Relaxed structures: In0.4375Ga0.5625As0.125P0.875/In0.4375Al0.5625P on AlP(110)

Each layer is strained to the substrate's lattice, and an alloy is one quasirandom cell.

Bulk In0.4375Ga0.5625As0.125P0.875, strained in its (110) plane (2 As, 9 Ga, 7 In and 14 P atoms), relaxed in r2SCAN+rVV10:
32
Lattice="7.7259 0 0 0 10.926 0 0 0 8.1893" pbc="T T T"
P 5.688 4.082 0.908
P 2.008 9.497 0.895
Ga 3.911 10.831 0.929
P 2.032 4.197 1.019
Ga 3.904 5.531 0.99
In 7.681 5.552 0.997
P 5.725 9.376 1.017
In 7.687 10.916 0.982
In 1.975 8.18 3.041
As 3.875 1.124 3.061
P 7.723 1.36 3.058
In 1.974 2.827 3.097
In 5.758 2.846 3.088
P 3.968 6.689 3.065
Ga 5.742 8.173 3.089
P 7.617 6.813 3.176
In 7.64 0.027 5.149
P 1.936 4.285 5.131
P 5.701 9.402 5.125
P 5.777 4.172 5.242
Ga 3.891 5.546 5.154
Ga 7.687 5.548 5.167
As 2.013 9.523 5.235
Ga 3.945 10.888 5.191
In 2 2.792 7.147
P 7.718 6.914 7.079
P 3.982 1.262 7.155
P 7.622 1.477 7.17
Ga 5.738 2.793 7.156
P 3.873 6.799 7.174
Ga 1.969 8.144 7.188
Ga 5.758 8.175 7.152

Bulk In0.4375Al0.5625P, strained in its (110) plane (9 Al, 7 In and 16 P atoms), relaxed in r2SCAN+rVV10:
32
Lattice="7.7259 0 0 0 10.926 0 0 0 8.1637" pbc="T T T"
P 2.02 4.043 0.914
P 5.794 9.419 0.917
In 3.899 0.097 0.981
In 7.688 0.097 0.986
P 5.703 3.929 1.021
Al 3.898 5.415 0.987
In 7.689 5.453 0.981
P 1.931 9.533 1.026
In 1.944 2.799 3.116
Al 5.783 2.775 3.106
P 3.867 6.589 3.062
In 1.96 8.197 3.122
In 5.769 8.208 3.12
P 3.969 1.343 3.166
P 7.622 1.364 3.163
P 7.725 6.686 3.17
Al 3.893 0.075 5.13
Al 7.689 0.074 5.134
P 5.792 4.066 5.102
Al 3.898 5.439 5.126
Al 7.691 5.433 5.129
P 1.938 9.736 5.106
P 1.933 4.186 5.223
P 5.779 9.62 5.226
P 3.863 1.456 7.024
P 7.724 1.477 7.037
P 7.623 6.803 7.02
Al 1.943 2.783 7.1
Al 5.781 2.783 7.099
P 3.974 6.703 7.133
In 1.961 8.196 7.091
Al 5.772 8.186 7.103

A superlattice of the two layers (18 Al, 4 As, 18 Ga, 28 In and 60 P atoms), relaxed in r2SCAN:
128
Lattice="7.7259 0 0 0 10.926 0 0 0 32.7059" pbc="T T T"
In 7.678 0.046 0.947
P 5.71 4.042 0.859
P 2.026 4.12 0.876
Ga 3.906 5.481 0.923
In 7.696 5.525 0.967
P 5.717 9.417 1.028
P 2.004 9.575 0.994
Ga 3.902 10.885 0.972
P 7.718 1.39 3.04
In 1.973 2.853 3.034
P 3.963 6.659 3.008
As 3.883 1.166 3.092
In 5.763 2.879 3.084
P 7.616 6.8 3.142
In 1.977 8.164 3.058
Ga 5.735 8.162 3.063
In 7.641 0.023 5.113
P 1.934 4.293 5.087
Ga 3.889 5.553 5.126
Ga 7.69 5.558 5.148
P 5.701 9.392 5.1
P 5.779 4.192 5.24
As 2.017 9.52 5.242
Ga 3.949 10.886 5.189
P 3.985 1.271 7.138
P 7.622 1.472 7.144
In 1.997 2.794 7.104
Ga 5.744 2.799 7.149
P 7.72 6.915 7.066
Ga 5.759 8.174 7.131
P 3.871 6.8 7.158
Ga 1.967 8.147 7.198
P 5.691 4.074 9.103
P 2.009 9.508 9.087
Ga 3.911 10.837 9.088
In 7.687 0.002 9.162
P 2.033 4.188 9.177
Ga 3.904 5.525 9.165
In 7.684 5.546 9.17
P 5.725 9.387 9.176
As 3.875 1.117 11.216
P 3.971 6.694 11.24
In 1.983 8.194 11.237
Ga 5.742 8.179 11.241
P 7.725 1.351 11.259
In 1.976 2.822 11.262
In 5.759 2.839 11.294
P 7.621 6.834 11.334
P 1.93 4.315 13.273
Ga 3.895 5.555 13.337
Ga 7.69 5.569 13.317
P 5.704 9.388 13.285
Ga 3.947 10.876 13.335
In 7.645 0.013 13.355
P 5.793 4.199 13.435
As 2.019 9.501 13.461
P 3.981 1.377 15.189
In 1.973 2.836 15.286
P 7.714 6.858 15.275
Ga 5.763 8.138 15.292
P 7.623 1.49 15.367
Ga 5.762 2.843 15.368
P 3.879 6.748 15.403
Ga 1.963 8.101 15.41
In 3.895 0.042 17.33
P 5.795 9.381 17.282
P 1.93 9.452 17.307
In 7.692 0.041 17.399
P 5.682 3.971 17.443
P 2.025 4.12 17.431
Al 3.896 5.464 17.43
In 7.674 5.48 17.389
P 3.961 1.306 19.524
Al 5.774 2.749 19.489
In 1.943 2.776 19.55
P 3.871 6.622 19.497
In 1.955 8.213 19.482
In 5.775 8.222 19.523
P 7.621 1.339 19.558
P 7.723 6.701 19.584
Al 3.89 0.073 21.517
Al 7.687 0.075 21.539
P 5.788 4.049 21.483
Al 3.898 5.433 21.532
Al 7.686 5.424 21.527
P 1.934 9.738 21.479
P 1.932 4.18 21.64
P 5.779 9.628 21.633
P 3.861 1.447 23.423
P 7.723 1.478 23.435
P 7.618 6.797 23.416
Al 1.945 2.779 23.511
Al 5.777 2.776 23.486
P 3.975 6.701 23.529
In 1.959 8.19 23.461
Al 5.771 8.185 23.505
In 7.686 0.088 25.537
P 2.021 4.045 25.481
Al 3.897 5.415 25.542
In 7.687 5.451 25.542
P 5.793 9.408 25.493
In 3.899 0.089 25.556
P 5.698 3.931 25.562
P 1.929 9.524 25.563
Al 5.778 2.778 27.641
P 3.867 6.586 27.614
P 3.97 1.345 27.747
P 7.618 1.372 27.699
In 1.944 2.799 27.679
P 0.001 6.666 27.744
In 1.956 8.188 27.662
In 5.774 8.199 27.704
P 5.783 4.046 29.643
P 1.937 9.762 29.616
Al 3.893 0.087 29.725
Al 7.688 0.087 29.665
Al 3.897 5.431 29.67
Al 7.693 5.413 29.71
P 1.945 4.157 29.806
P 5.782 9.639 29.797
P 0.003 1.467 31.574
Al 5.762 2.733 31.616
P 3.97 6.758 31.626
P 7.625 6.86 31.551
In 1.965 8.236 31.599
P 3.871 1.342 31.727
Al 1.974 2.744 31.683
Al 5.767 8.226 31.692
